Triclinic Fr5BrClI3 from first principles

Fr5BrClI3 was built from Fr5Br2I3 (C2/m; itself a constructed crystal) by replacing 50% of the Br by Cl in an ordered pattern, then rearranging the Br and I atoms into a pattern of space group P1.

VASP relaxed the cell in r2SCAN, with PBE PAW potentials (Cl, Br, I, Fr_sv), a 450 eV cutoff, Gaussian smearing of 0.02 eV. That geometry also served for the hybrid HSE06 (VASP).

Computing times, on virtual CPUs of a shared Intel Xeon server
Method | k-points | One run
r2SCAN (VASP) | 3×2×2 | 7.8 min on 16 CPUs
TASK (VASP) | 3×2×2 | 10 min on 8 CPUs
r2SCANh (VASP) | 2×1×1 | 3.4 min on 8 CPUs
HSE06 (VASP) | 2×1×1 | 4 min on 8 CPUs
One run is the wall time to compute the 20-atom cell from scratch, at fixed geometry with those k-points, plus any analysis of its bands, orbitals and charges, which differs between methods.

Spin-orbit coupling is left out of the properties listed below, though the crystal holds I. The formation energy's elemental references include the Br2 molecule and the I2 molecule.

The crystal is triclinic (P1). Its primitive cell in fractional coordinates:
a, b, c = 9.392, 10.851, 12.132 Å; α, β, γ = 102.94°, 82.59°, 73.22°
Cl 0.288 0.1503 0.9005
Cl 0.2956 0.6549 0.9053
Br 0.7173 0.8449 0.0919
Br 0.1115 0.0457 0.2985
I 0.7088 0.3457 0.094
I 0.4933 0.2486 0.4922
I 0.5057 0.7491 0.4976
I 0.8782 0.9579 0.7077
I 0.8792 0.4571 0.7101
I 0.1223 0.5457 0.3014
Fr 0.0207 0.9895 0.0012
Fr 0.0221 0.4993 0.9963
Fr 0.4111 0.7091 0.1854
Fr 0.4045 0.1784 0.1791
Fr 0.5565 0.3116 0.8102
Fr 0.5665 0.8145 0.8182
Fr 0.8131 0.9 0.3863
Fr 0.8155 0.3882 0.3959
Fr 0.1922 0.1016 0.609
Fr 0.1978 0.6079 0.6191

Method | Band gap (eV) | Formation energy (eV/atom) | Volume per atom (Å³) | Harmonic-mean electron mass (m_e)
r2SCAN | 4.04 | −1.925 | 56.43 | 0.337
HSE06 | 4.49 | n/a | n/a | n/a

In r2SCAN the gap is direct in this ordered cell; the valence edge is mainly I p; the conduction edge is mainly Fr s and I s. TASK in the program VASP disagrees on the band gap, giving 6.54 eV.

At 0 K, the machine-learned potential PET-MAD-S 1.6 finds a vibration that is very soft or unstable.